Relaxed point defects in La3Cu3Sb4 (I-43d)

Each is one defect in a periodic cell, named by the atoms that it adds and removes. Nearby atoms may have rearranged, and its site needn't be the most stable one. Unless it was free, the lattice is the bulk crystal's, which may come from another functional.

One interstitial La atom (Cu18La19Sb24, charge +1), loosely relaxed in r2SCAN:
61
Lattice="0 0 -9.8878 0 9.8878 0 14.8317 4.9439 -4.9439" pbc="T T T"
Sb 14.105 9.093 -14.126
Sb 11.433 13.061 -13.194
Cu 13.594 4.895 -12.393
La 8.86 5.234 -12.439
La 11.54 9.838 -12.263
Sb 7.27 2.648 -12.143
Sb 8.207 8.359 -11.693
Sb 11.652 6.634 -11.597
La 4.95 7.477 -11.286
Cu 9.831 12.335 -11.134
Sb 4.143 10.617 -10.717
Sb 14.163 10.634 -10.675
Sb 5.599 4.284 -10.609
La 2.452 3.62 -9.952
Cu 2.503 8.597 -9.955
Cu 7.409 6.174 -9.941
La 12.381 13.551 -9.949
Cu 12.475 8.607 -9.844
La 7.431 10.881 -9.574
Sb 9.135 4.245 -9.203
Sb 10.715 10.631 -9.157
Sb 0.779 0.71 -9.145
Cu 4.966 2.417 -8.706
La 0 7.396 -8.715
La 9.917 7.418 -8.695
Sb 3.252 6.56 -8.325
Sb 6.609 8.061 -8.25
Sb 13.214 6.635 -8.243
Cu 1.264 4.912 -7.505
Cu 11.228 5.047 -7.548
La 3.686 9.84 -7.482
La 6.247 4.834 -7.413
La 13.669 9.887 -7.442
Cu 8.714 9.811 -7.217
Sb 3.233 3.203 -6.741
Sb 13.198 13.142 -6.693
La 10.013 12.548 -6.536
Sb 6.75 11.519 -6.419
Cu 4.864 7.288 -6.331
La 0.036 2.437 -6.237
Sb 9.201 5.753 -5.83
Sb 0.767 9.033 -5.784
Sb 10.812 9.079 -5.801
Cu 2.37 1.14 -5.021
La 2.472 6.128 -5.012
La 12.393 6.141 -4.975
La 7.204 8.326 -5.037
Cu 12.3 11.165 -5.012
Cu 7.483 3.726 -4.858
Sb 4.114 9.016 -4.27
Sb 5.659 5.637 -4.229
La 4.698 2.406 -3.97
La 8.845 10.777 -3.962
Cu 0.052 7.394 -3.753
Cu 9.983 7.618 -3.761
Sb 1.643 3.222 -3.289
Cu 3.69 4.903 -2.53
La 1.23 9.83 -2.513
Cu 6.16 10.027 -2.504
Sb 1.719 6.584 -1.761
Cu 0.021 2.418 -1.257

One interstitial La atom (Cu18La19Sb24, charge +4, atomic moments summing to 0.5 μB), loosely relaxed in r2SCAN:
61
Lattice="0 0 -9.8878 0 9.8878 0 14.8317 4.9439 -4.9439" pbc="T T T"
Sb 14.087 9.092 -14.133
Sb 11.438 13.04 -13.194
Cu 13.605 4.893 -12.39
La 8.891 5.247 -12.39
Sb 7.256 2.649 -12.186
La 11.537 9.793 -12.245
Sb 8.225 8.396 -11.72
Sb 11.681 6.621 -11.611
La 4.946 7.469 -11.248
Cu 9.818 12.352 -11.126
Sb 4.158 10.627 -10.692
Sb 14.161 10.639 -10.679
Sb 5.599 4.277 -10.586
La 2.429 3.626 -9.958
Cu 2.499 8.6 -9.965
Cu 7.387 6.172 -9.897
La 12.387 13.542 -9.941
Cu 12.491 8.592 -9.849
La 7.408 10.877 -9.606
Sb 0.77 0.701 -9.158
Sb 9.125 4.241 -9.215
Sb 10.688 10.627 -9.184
Cu 4.912 2.416 -8.678
La 0.011 7.379 -8.715
La 9.924 7.428 -8.71
Sb 3.264 6.563 -8.307
Sb 13.189 6.62 -8.235
Sb 6.612 8.074 -8.232
Cu 1.261 4.914 -7.497
Cu 11.185 5.033 -7.546
La 3.651 9.816 -7.493
La 13.658 9.886 -7.454
La 6.237 4.855 -7.392
Cu 8.707 9.788 -7.235
Sb 3.218 3.197 -6.747
Sb 13.181 13.139 -6.705
La 10.024 12.512 -6.603
Sb 6.785 11.532 -6.443
Cu 4.867 7.311 -6.293
La 0.045 2.427 -6.244
Sb 9.195 5.697 -5.763
Sb 0.766 9.029 -5.785
Sb 10.787 9.071 -5.804
La 7.271 8.251 -5.059
Cu 2.403 1.14 -5.035
La 12.416 6.131 -4.991
La 2.471 6.151 -4.999
Cu 12.307 11.147 -5.019
Cu 7.459 3.736 -4.853
Sb 4.157 9.086 -4.251
Sb 5.648 5.648 -4.221
La 4.676 2.456 -3.963
La 8.955 10.885 -3.991
Cu 10.004 7.605 -3.772
Cu 0.056 7.394 -3.743
Sb 1.627 3.222 -3.295
Cu 3.675 4.916 -2.509
La 1.23 9.839 -2.523
Cu 6.144 10.005 -2.514
Sb 1.718 6.602 -1.75
Cu 0.017 2.424 -1.27

One interstitial La atom (Cu18La19Sb24, charge +2, atomic moments summing to 0.5 μB), loosely relaxed in r2SCAN:
61
Lattice="0 0 -9.8878 0 9.8878 0 14.8317 4.9439 -4.9439" pbc="T T T"
Sb 14.098 9.089 -14.123
Sb 11.444 13.058 -13.185
Cu 13.602 4.892 -12.393
La 8.852 5.246 -12.419
La 11.54 9.825 -12.251
Sb 7.268 2.635 -12.157
Sb 8.223 8.39 -11.72
Sb 11.665 6.625 -11.609
La 4.959 7.466 -11.261
Cu 9.83 12.342 -11.128
Sb 4.136 10.614 -10.705
Sb 14.165 10.639 -10.669
Sb 5.589 4.278 -10.603
Cu 2.499 8.59 -9.959
La 2.439 3.616 -9.947
Cu 7.391 6.16 -9.938
La 12.384 13.548 -9.942
Cu 12.474 8.599 -9.844
La 7.405 10.872 -9.585
Sb 9.135 4.239 -9.217
Sb 10.705 10.63 -9.173
Sb 0.78 0.708 -9.144
Cu 4.943 2.409 -8.692
La 0 7.39 -8.712
La 9.902 7.418 -8.728
Sb 3.254 6.561 -8.309
Sb 6.597 8.056 -8.263
Sb 13.204 6.632 -8.24
Cu 1.258 4.914 -7.492
Cu 11.206 5.056 -7.549
La 3.669 9.828 -7.489
La 6.232 4.836 -7.416
La 13.656 9.885 -7.44
Cu 8.723 9.8 -7.232
Sb 3.224 3.195 -6.738
Sb 13.184 13.137 -6.694
La 10.001 12.532 -6.585
Sb 6.777 11.517 -6.414
Cu 4.868 7.299 -6.316
La 0.039 2.432 -6.234
Sb 9.199 5.73 -5.811
Sb 0.768 9.036 -5.781
Sb 10.802 9.07 -5.801
La 7.248 8.287 -5.078
Cu 2.392 1.143 -5.018
La 2.477 6.148 -5.001
La 12.401 6.133 -4.983
Cu 12.3 11.16 -5.01
Cu 7.474 3.74 -4.881
Sb 4.151 9.063 -4.25
Sb 5.659 5.649 -4.217
La 4.696 2.447 -3.965
La 8.933 10.851 -3.958
Cu 9.991 7.612 -3.764
Cu 0.054 7.397 -3.742
Sb 1.637 3.223 -3.288
Cu 3.68 4.909 -2.518
La 1.231 9.834 -2.515
Cu 6.144 10.005 -2.503
Sb 1.719 6.591 -1.753
Cu 0.021 2.42 -1.26

One interstitial Cu atom (Cu19La18Sb24, charge +1), loosely relaxed in r2SCAN:
61
Lattice="0 0 -9.8878 0 9.8878 0 14.8317 4.9439 -4.9439" pbc="T T T"
Sb 14.029 9.106 -14.073
La 14.82 12.345 -13.63
Sb 11.539 13.116 -13.156
Cu 13.588 4.898 -12.367
La 8.65 5.007 -12.394
La 11.241 9.879 -12.24
Sb 11.605 6.636 -11.607
Sb 8.17 8.219 -11.608
La 4.93 7.421 -11.132
Cu 9.88 12.387 -11.135
Sb 5.716 4.152 -10.682
Sb 4.166 10.669 -10.675
Sb 14.092 10.674 -10.676
La 2.47 3.7 -9.9
Cu 7.393 6.178 -9.908
Cu 12.416 8.65 -9.855
Cu 2.486 8.667 -9.907
La 12.353 13.609 -9.898
La 7.398 11.098 -9.838
Sb 9.079 4.191 -9.162
Sb 0.759 0.765 -9.123
Sb 10.637 10.686 -9.107
La 9.863 7.416 -8.753
Cu 4.961 2.462 -8.642
Sb 3.221 6.639 -8.224
Sb 13.145 6.653 -8.208
Sb 6.622 8.178 -8.214
Cu 11.121 5.033 -7.484
Cu 1.225 4.939 -7.448
La 6.146 4.939 -7.435
La 3.671 9.891 -7.435
La 13.663 9.918 -7.441
Cu 8.665 9.866 -7.298
Sb 13.115 13.132 -6.657
Sb 3.229 3.245 -6.648
Sb 6.648 11.573 -6.628
La 9.893 12.507 -6.345
La 0.005 2.463 -6.208
Cu 4.891 7.406 -6.22
Cu 14.829 7.433 -6.177
Sb 10.855 8.924 -5.911
Sb 9.108 5.758 -5.733
Sb 0.769 9.107 -5.735
Cu 7.419 3.724 -4.981
La 2.464 6.179 -4.961
La 7.28 8.523 -4.964
Cu 2.461 1.248 -4.94
La 12.381 6.093 -4.936
Cu 12.282 11.104 -4.946
Cu 9.48 10.312 -4.576
Sb 5.68 5.704 -4.187
Sb 4.113 9.117 -4.176
La 4.896 2.48 -3.736
Cu 0.034 7.431 -3.722
Cu 9.916 7.51 -3.74
Sb 1.67 3.254 -3.25
Sb 8.071 11.698 -3.157
Cu 3.694 4.941 -2.473
La 1.207 9.898 -2.487
Cu 6.144 9.903 -2.49
Sb 1.706 6.647 -1.709

Sb in place of one La atom (Cu18La17Sb25, charge -2), relaxed in r2SCAN:
60
Lattice="0 0 -9.8878 0 9.8878 0 14.8317 4.9439 -4.9439" pbc="T T T"
Sb 14.044 9.115 -14.071
Sb 11.584 13.14 -13.138
La 8.642 4.945 -12.357
Cu 13.615 4.928 -12.379
La 11.116 9.89 -12.357
Sb 11.606 6.632 -11.601
Sb 8.188 8.186 -11.584
Cu 9.904 12.361 -11.113
La 4.937 7.412 -11.037
Sb 5.726 4.152 -10.67
Sb 4.202 10.639 -10.685
Sb 14.06 10.654 -10.664
La 2.489 3.632 -9.903
Cu 7.448 6.16 -9.86
Cu 12.395 8.637 -9.917
La 7.413 11.147 -9.87
La 12.352 13.584 -9.882
Cu 2.549 8.827 -9.676
Sb 0.711 0.828 -9.155
Sb 9.096 4.163 -9.101
Sb 10.658 10.659 -9.109
La 0.057 7.417 -8.652
La 9.902 7.418 -8.67
Cu 14.823 12.325 -8.61
Cu 4.875 2.203 -8.478
Sb 3.235 6.556 -8.154
Sb 13.128 6.636 -8.214
Sb 6.652 8.186 -8.215
Cu 1.206 4.914 -7.436
La 6.13 4.941 -7.404
Cu 11.116 4.944 -7.426
Sb 3.666 9.922 -7.407
Cu 8.639 9.876 -7.392
La 13.559 9.888 -7.43
Sb 3.238 3.289 -6.681
Sb 6.707 11.607 -6.595
Sb 13.137 13.137 -6.624
Cu 4.829 7.689 -6.33
La 0.029 2.446 -6.178
Cu 14.827 7.448 -6.229
La 9.917 12.369 -6.151
Sb 9.125 5.727 -5.713
Sb 0.717 9.042 -5.681
Sb 10.66 9.113 -5.709
Cu 2.509 1.117 -5.135
Cu 7.463 3.742 -4.961
La 12.354 6.206 -4.97
La 2.481 6.216 -4.927
La 7.402 8.624 -4.945
Cu 12.396 11.127 -4.933
Sb 4.165 9.148 -4.165
Sb 5.708 5.738 -4.146
La 4.952 2.487 -3.799
Cu 9.912 7.41 -3.707
Sb 1.698 3.211 -3.301
Sb 8.204 11.595 -3.241
Cu 3.696 4.935 -2.464
La 1.245 9.875 -2.473
Cu 6.193 9.904 -2.496
Sb 1.699 6.644 -1.652

Sb in place of one La atom (Cu18La17Sb25, charge -1, atomic moments summing to 0.5 μB), loosely relaxed in r2SCAN:
60
Lattice="0 0 -9.8878 0 9.8878 0 14.8317 4.9439 -4.9439" pbc="T T T"
Sb 14.028 9.121 -14.065
Sb 11.573 13.133 -13.138
Cu 13.594 4.934 -12.375
La 8.651 4.955 -12.358
La 11.11 9.884 -12.364
Sb 11.592 6.633 -11.597
Sb 8.177 8.189 -11.579
Cu 9.9 12.364 -11.127
La 4.918 7.409 -11.04
Sb 5.703 4.156 -10.663
Sb 4.185 10.634 -10.7
Sb 14.048 10.649 -10.681
La 2.461 3.658 -9.899
Cu 7.439 6.156 -9.87
Cu 12.384 8.64 -9.911
La 7.411 11.143 -9.894
La 12.349 13.586 -9.887
Cu 2.586 8.84 -9.589
Sb 0.709 0.819 -9.132
Sb 9.092 4.163 -9.109
Sb 10.639 10.664 -9.115
La 0.032 7.429 -8.676
La 9.902 7.419 -8.671
Cu 4.907 2.282 -8.551
Cu 14.829 12.333 -8.644
Sb 13.119 6.64 -8.204
Sb 6.649 8.177 -8.197
Sb 3.225 6.604 -8.148
Cu 1.205 4.928 -7.437
La 6.124 4.933 -7.401
Cu 11.109 4.949 -7.43
Sb 3.98 9.879 -7.385
Cu 8.629 9.881 -7.394
La 13.566 9.889 -7.431
Sb 3.221 3.239 -6.688
Sb 6.705 11.623 -6.607
Sb 13.123 13.134 -6.641
La 0.012 2.446 -6.174
Cu 14.817 7.444 -6.201
Cu 4.885 7.571 -6.239
La 9.912 12.377 -6.16
Sb 9.116 5.738 -5.727
Sb 0.725 9.066 -5.705
Sb 10.648 9.114 -5.719
Cu 2.548 1.093 -5.162
La 12.349 6.19 -4.962
Cu 7.465 3.751 -4.945
La 2.451 6.189 -4.939
La 7.412 8.642 -4.927
Cu 12.382 11.125 -4.937
Sb 5.693 5.741 -4.157
Sb 4.162 9.14 -4.139
La 4.939 2.494 -3.794
Cu 9.908 7.41 -3.711
Sb 1.683 3.205 -3.275
Sb 8.194 11.599 -3.251
Cu 3.682 4.936 -2.465
La 1.252 9.87 -2.458
Cu 6.186 9.91 -2.492
Sb 1.69 6.644 -1.686

Sb in place of one Cu atom (Cu17La18Sb25, charge +4), loosely relaxed in r2SCAN:
60
Lattice="0 0 -9.8878 0 9.8878 0 14.8317 4.9439 -4.9439" pbc="T T T"
Sb 14.007 9.113 -14.092
Sb 11.583 13.132 -13.116
La 8.626 4.944 -12.371
Cu 13.618 4.951 -12.37
La 11.095 9.892 -12.354
Sb 11.602 6.639 -11.631
Sb 8.193 8.191 -11.547
La 4.91 7.424 -11.218
Cu 9.917 12.383 -11.128
Sb 5.706 4.187 -10.662
Sb 4.156 10.66 -10.674
Sb 14.016 10.688 -10.649
La 7.36 11.228 -10.017
La 2.454 3.709 -9.901
Cu 7.395 6.179 -9.882
Cu 12.432 8.594 -9.929
Cu 2.49 8.662 -9.919
La 12.407 13.687 -9.907
Sb 10.892 10.696 -9.213
Sb 0.77 0.779 -9.134
Sb 9.08 4.133 -9.109
La 9.969 7.287 -8.797
Cu 4.912 2.475 -8.703
La 0.028 7.449 -8.658
Sb 13.161 6.631 -8.197
Sb 3.291 6.672 -8.221
Sb 6.357 8.085 -8.227
La 6.185 4.938 -7.411
Cu 11.131 4.94 -7.429
Cu 1.233 4.97 -7.421
Sb 8.662 9.84 -7.411
La 3.586 9.891 -7.427
La 13.676 9.89 -7.436
Sb 13.149 13.126 -6.651
Sb 3.284 3.217 -6.615
Sb 6.392 11.658 -6.622
La 0.024 2.471 -6.209
Cu 4.89 7.413 -6.113
La 9.958 12.465 -6.08
Sb 9.105 5.744 -5.743
Sb 0.777 9.119 -5.723
Sb 10.934 9.074 -5.607
Cu 7.416 3.7 -4.964
La 12.392 6.087 -4.956
Cu 2.473 1.254 -4.924
La 2.447 6.176 -4.927
Cu 12.432 11.179 -4.917
La 7.333 8.526 -4.828
Sb 5.694 5.683 -4.169
Sb 4.119 9.127 -4.174
Cu 0.03 7.425 -3.712
Cu 9.917 7.401 -3.731
La 4.906 2.474 -3.634
Sb 8.204 11.582 -3.294
Sb 1.679 3.245 -3.249
Cu 3.681 4.934 -2.464
La 1.224 9.89 -2.48
Cu 6.163 9.908 -2.5
Sb 1.706 6.646 -1.705
Cu 0.008 2.484 -1.236

Sb in place of one Cu atom (Cu17La18Sb25, charge +2), loosely relaxed in r2SCAN:
60
Lattice="0 0 -9.8878 0 9.8878 0 14.8317 4.9439 -4.9439" pbc="T T T"
Sb 13.984 9.111 -14.108
Sb 11.572 13.139 -13.138
La 8.631 4.942 -12.363
Cu 13.63 4.923 -12.373
La 11.148 9.889 -12.371
Sb 11.614 6.629 -11.623
Sb 8.197 8.197 -11.539
La 4.909 7.425 -11.186
Cu 9.915 12.364 -11.13
Sb 5.708 4.191 -10.659
Sb 4.152 10.672 -10.682
Sb 14.022 10.682 -10.673
La 7.378 11.221 -9.959
La 2.447 3.722 -9.891
Cu 7.409 6.18 -9.86
Cu 12.465 8.585 -9.939
Cu 2.489 8.669 -9.909
La 12.402 13.647 -9.91
Sb 10.963 10.7 -9.268
Sb 0.772 0.775 -9.129
Sb 9.089 4.145 -9.11
La 9.977 7.34 -8.777
Cu 4.904 2.48 -8.713
La 0.026 7.416 -8.662
Sb 13.167 6.621 -8.206
Sb 3.303 6.676 -8.229
Sb 6.358 8.077 -8.196
Cu 1.221 4.944 -7.395
La 6.148 4.928 -7.398
Cu 11.123 4.943 -7.433
La 3.601 9.908 -7.416
Sb 8.621 9.913 -7.42
La 13.656 9.89 -7.449
Sb 13.144 13.14 -6.663
Sb 3.273 3.249 -6.636
Sb 6.306 11.693 -6.565
La 0.037 2.478 -6.217
Cu 4.894 7.417 -6.104
La 9.919 12.425 -6.141
Sb 9.105 5.741 -5.738
Sb 0.79 9.104 -5.726
Sb 10.927 9.029 -5.621
La 12.389 6.097 -4.951
Cu 12.406 11.179 -4.963
Cu 2.471 1.26 -4.926
Cu 7.425 3.709 -4.947
La 2.455 6.144 -4.948
La 7.353 8.538 -4.834
Sb 5.683 5.696 -4.153
Sb 4.123 9.119 -4.156
La 4.911 2.48 -3.654
Cu 0.041 7.413 -3.72
Cu 9.91 7.403 -3.714
Sb 8.216 11.573 -3.288
Sb 1.672 3.247 -3.246
Cu 3.68 4.943 -2.458
La 1.229 9.889 -2.479
Cu 6.174 9.913 -2.49
Sb 1.692 6.643 -1.699
Cu 0.011 2.478 -1.239

Sb in place of one Cu atom (Cu17La18Sb25, charge +3, atomic moments summing to 0.5 μB), relaxed in r2SCAN:
60
Lattice="0 0 -9.8878 0 9.8878 0 14.8317 4.9439 -4.9439" pbc="T T T"
Sb 13.995 9.113 -14.099
Sb 11.577 13.135 -13.128
La 8.629 4.943 -12.368
Cu 13.623 4.937 -12.37
La 11.123 9.89 -12.363
Sb 11.609 6.635 -11.626
Sb 8.197 8.197 -11.541
La 4.909 7.424 -11.199
Cu 9.917 12.372 -11.129
Sb 5.705 4.191 -10.658
Sb 4.155 10.666 -10.679
Sb 14.024 10.686 -10.662
La 7.367 11.227 -9.984
La 2.445 3.714 -9.899
Cu 7.405 6.181 -9.87
Cu 12.455 8.588 -9.935
Cu 2.491 8.665 -9.915
La 12.399 13.659 -9.903
Sb 10.933 10.69 -9.248
Sb 0.77 0.775 -9.133
Sb 9.084 4.137 -9.109
La 9.98 7.312 -8.784
Cu 4.905 2.478 -8.708
La 0.025 7.435 -8.664
Sb 13.17 6.621 -8.205
Sb 3.295 6.671 -8.226
Sb 6.361 8.08 -8.211
La 6.167 4.932 -7.407
Cu 11.128 4.942 -7.43
Cu 1.225 4.963 -7.407
La 3.593 9.901 -7.421
Sb 8.645 9.873 -7.412
La 13.669 9.887 -7.443
Sb 13.147 13.136 -6.656
Sb 3.272 3.24 -6.629
Sb 6.338 11.679 -6.583
La 0.034 2.474 -6.214
Cu 4.891 7.415 -6.112
La 9.934 12.45 -6.113
Sb 9.104 5.743 -5.744
Sb 0.783 9.114 -5.723
Sb 10.928 9.052 -5.612
Cu 7.419 3.707 -4.953
La 12.388 6.094 -4.952
Cu 2.476 1.258 -4.925
La 2.452 6.162 -4.935
Cu 12.417 11.18 -4.943
La 7.342 8.532 -4.835
Sb 5.687 5.692 -4.162
Sb 4.12 9.119 -4.161
Cu 0.035 7.42 -3.716
Cu 9.912 7.402 -3.722
La 4.91 2.479 -3.647
Sb 8.215 11.573 -3.295
Sb 1.675 3.247 -3.247
Cu 3.68 4.939 -2.461
La 1.232 9.888 -2.48
Cu 6.169 9.91 -2.496
Sb 1.693 6.642 -1.698
Cu 0.009 2.479 -1.237

Sb in place of one Cu atom (Cu17La18Sb25, charge +1, atomic moments summing to 0.6 μB), loosely relaxed in r2SCAN:
60
Lattice="0 0 -9.8878 0 9.8878 0 14.8317 4.9439 -4.9439" pbc="T T T"
Sb 14.004 9.106 -14.088
Sb 11.578 13.152 -13.11
La 8.625 4.945 -12.366
Cu 13.63 4.925 -12.373
La 11.15 9.888 -12.37
Sb 11.606 6.63 -11.631
Sb 8.182 8.199 -11.579
La 4.903 7.409 -11.164
Cu 9.899 12.361 -11.113
Sb 5.7 4.159 -10.671
Sb 4.152 10.664 -10.685
Sb 14.027 10.668 -10.673
La 2.437 3.727 -9.884
Cu 7.38 6.162 -9.884
Cu 12.451 8.574 -9.934
Cu 2.486 8.664 -9.9
La 7.375 11.159 -9.904
La 12.405 13.655 -9.898
Sb 11.013 10.712 -9.279
Sb 0.772 0.776 -9.127
Sb 9.078 4.135 -9.11
La 9.919 7.34 -8.8
Cu 4.891 2.472 -8.7
La 0.022 7.415 -8.662
Sb 13.147 6.626 -8.201
Sb 3.244 6.65 -8.21
Sb 6.381 8.067 -8.24
Cu 1.207 4.934 -7.4
La 6.097 4.929 -7.412
Cu 11.106 4.95 -7.432
La 3.633 9.914 -7.421
La 13.662 9.891 -7.436
Sb 8.866 9.967 -7.425
Sb 13.152 13.148 -6.652
Sb 3.254 3.252 -6.647
Sb 6.35 11.675 -6.561
La 0.032 2.468 -6.21
Cu 4.879 7.411 -6.13
La 9.916 12.458 -6.067
Sb 9.087 5.756 -5.733
Sb 0.796 9.107 -5.727
Sb 10.963 9.051 -5.604
La 2.45 6.132 -4.958
La 12.39 6.105 -4.951
Cu 2.475 1.257 -4.928
Cu 7.4 3.721 -4.943
La 7.35 8.598 -4.924
Cu 12.411 11.191 -4.946
Sb 5.68 5.717 -4.158
Sb 4.125 9.119 -4.157
La 4.911 2.483 -3.672
Cu 0.042 7.414 -3.723
Cu 9.9 7.407 -3.731
Sb 8.206 11.572 -3.259
Sb 1.672 3.244 -3.248
Cu 3.677 4.936 -2.464
La 1.225 9.885 -2.477
Cu 6.168 9.903 -2.496
Sb 1.69 6.639 -1.702
Cu 0.011 2.47 -1.239

La in place of one Sb atom (Cu18La19Sb23, charge +2, atomic moments summing to 0.9 μB), loosely relaxed in r2SCAN:
60
Lattice="0 0 -9.8878 0 9.8878 0 14.8317 4.9439 -4.9439" pbc="T T T"
Sb 14.089 9.027 -14.074
La 14.808 12.353 -13.563
Sb 11.572 13.123 -13.104
La 8.64 4.94 -12.366
Cu 13.538 4.984 -12.362
La 11.067 9.891 -12.349
Sb 11.535 6.639 -11.558
Sb 8.172 8.193 -11.576
La 4.986 7.39 -11.151
Cu 9.865 12.361 -11.121
La 14.661 7.445 -10.859
Sb 5.741 4.151 -10.687
Sb 14.037 10.674 -10.665
Sb 4.052 10.652 -10.616
La 2.531 4.015 -10.054
Cu 7.452 6.161 -9.87
Cu 2.511 8.575 -9.881
Cu 12.292 8.707 -9.865
La 7.388 11.092 -9.892
La 12.33 13.57 -9.868
Sb 9.089 4.15 -9.105
Sb 10.614 10.686 -9.1
La 1.186 1.232 -8.77
Cu 4.881 2.455 -8.697
La 9.886 7.408 -8.637
Sb 3.244 6.628 -8.176
Sb 6.679 8.134 -8.187
Sb 13.1 6.657 -8.143
Cu 1.181 4.867 -7.44
La 6.186 4.899 -7.442
Cu 11.116 4.937 -7.416
Cu 8.648 9.869 -7.39
La 13.553 9.934 -7.424
La 4.007 9.743 -7.345
Sb 3.134 3.141 -6.747
Sb 6.672 11.585 -6.662
Sb 13.163 13.16 -6.591
Cu 4.991 7.332 -6.152
La 9.9 12.357 -6.16
Sb 0.748 9.148 -5.83
Sb 9.122 5.704 -5.718
Sb 10.65 9.108 -5.7
Cu 2.476 1.181 -5.028
Cu 7.438 3.693 -4.967
La 2.448 6.15 -4.972
La 12.318 6.186 -4.922
La 7.425 8.64 -4.925
Cu 12.356 11.111 -4.925
Sb 5.719 5.675 -4.21
Sb 4.153 9.066 -4.158
La 4.94 2.441 -3.757
Cu 0 7.402 -3.717
Cu 9.895 7.406 -3.699
Sb 1.716 3.252 -3.295
Sb 8.157 11.575 -3.247
Cu 3.758 4.958 -2.564
La 1.209 9.889 -2.544
Cu 6.137 9.886 -2.486
Sb 1.707 6.686 -1.75
Cu 0.034 2.52 -1.32

La in place of one Sb atom (Cu18La19Sb23, charge +4, atomic moments summing to 0.9 μB), loosely relaxed in r2SCAN:
60
Lattice="0 0 -9.8878 0 9.8878 0 14.8317 4.9439 -4.9439" pbc="T T T"
Sb 14.109 8.996 -14.074
La 14.784 12.285 -13.569
Sb 11.552 13.109 -13.124
La 8.628 4.935 -12.366
Cu 13.477 4.94 -12.286
La 11.057 9.894 -12.344
Sb 11.558 6.658 -11.581
Sb 8.185 8.192 -11.578
La 5.007 7.395 -11.173
Cu 9.862 12.36 -11.118
La 14.678 7.489 -10.808
Sb 5.731 4.16 -10.681
Sb 14.039 10.678 -10.661
Sb 4.01 10.655 -10.606
La 2.556 4.038 -10.056
Cu 7.452 6.168 -9.876
Cu 2.545 8.53 -9.897
Cu 12.284 8.707 -9.862
La 7.389 11.087 -9.889
La 12.313 13.56 -9.837
Sb 9.095 4.164 -9.123
Sb 10.619 10.685 -9.098
La 1.194 1.209 -8.727
Cu 4.879 2.455 -8.701
Cu 14.82 12.342 -8.668
La 9.874 7.413 -8.614
Sb 3.219 6.638 -8.164
Sb 6.68 8.136 -8.195
Sb 13.098 6.651 -8.137
Cu 1.183 4.859 -7.441
La 6.203 4.906 -7.446
Cu 11.109 4.94 -7.418
Cu 8.641 9.871 -7.391
La 13.551 9.923 -7.428
La 4.037 9.753 -7.341
Sb 3.129 3.141 -6.768
Sb 6.67 11.601 -6.67
Sb 13.171 13.172 -6.584
Cu 4.994 7.338 -6.161
La 9.899 12.357 -6.183
Sb 0.762 9.181 -5.85
Sb 9.122 5.702 -5.71
Sb 10.643 9.108 -5.692
Cu 2.493 1.203 -5.027
Cu 7.441 3.692 -4.967
La 2.461 6.157 -4.973
La 12.297 6.157 -4.938
La 7.426 8.635 -4.924
Cu 12.341 11.096 -4.934
Sb 5.72 5.685 -4.221
Sb 4.156 9.078 -4.171
La 4.95 2.454 -3.753
Cu 9.897 7.401 -3.697
Sb 1.732 3.245 -3.274
Sb 8.154 11.591 -3.238
Cu 3.763 4.966 -2.573
La 1.24 9.891 -2.566
Cu 6.143 9.887 -2.501
Sb 1.683 6.695 -1.759
Cu 0.03 2.527 -1.33

La in place of one Sb atom (Cu18La19Sb23, charge +6), loosely relaxed in r2SCAN:
60
Lattice="0 0 -9.8878 0 9.8878 0 14.8317 4.9439 -4.9439" pbc="T T T"
Sb 14.117 8.966 -14.056
La 14.782 12.246 -13.557
Sb 11.559 13.106 -13.118
La 8.617 4.935 -12.372
Cu 13.467 4.935 -12.28
La 11.047 9.892 -12.328
Sb 11.583 6.662 -11.59
Sb 8.173 8.182 -11.571
La 5.016 7.391 -11.164
Cu 9.867 12.36 -11.113
La 14.684 7.506 -10.785
Sb 5.74 4.16 -10.685
Sb 14.031 10.67 -10.65
Sb 3.945 10.683 -10.595
La 2.587 4.07 -10.029
Cu 7.452 6.163 -9.878
Cu 2.571 8.508 -9.913
Cu 12.277 8.705 -9.851
La 7.39 11.083 -9.891
La 12.318 13.564 -9.837
Sb 9.108 4.174 -9.139
Sb 10.619 10.684 -9.086
La 1.162 1.236 -8.751
Cu 4.886 2.463 -8.704
Cu 14.81 12.326 -8.675
La 9.87 7.408 -8.605
Sb 3.213 6.649 -8.154
Sb 6.692 8.127 -8.195
Sb 13.098 6.618 -8.14
Cu 1.185 4.863 -7.42
La 6.212 4.909 -7.443
Cu 11.1 4.929 -7.414
Cu 8.641 9.866 -7.388
La 13.527 9.941 -7.411
La 4.07 9.759 -7.346
Sb 3.109 3.126 -6.777
Sb 6.682 11.612 -6.682
Sb 13.184 13.186 -6.565
Cu 4.994 7.338 -6.155
La 9.898 12.35 -6.176
Sb 0.79 9.199 -5.902
Sb 9.111 5.702 -5.707
Sb 10.643 9.101 -5.678
Cu 2.519 1.2 -5.053
Cu 7.442 3.685 -4.972
La 2.466 6.166 -4.969
La 12.237 6.166 -4.941
La 7.422 8.641 -4.919
Cu 12.334 11.097 -4.919
Sb 5.72 5.679 -4.222
Sb 4.154 9.076 -4.171
La 4.965 2.46 -3.76
Cu 9.873 7.412 -3.677
Sb 1.769 3.216 -3.261
Sb 8.163 11.598 -3.227
Cu 3.759 4.963 -2.574
La 1.262 9.871 -2.638
Cu 6.144 9.883 -2.507
Sb 1.663 6.699 -1.763
Cu 0.013 2.579 -1.392
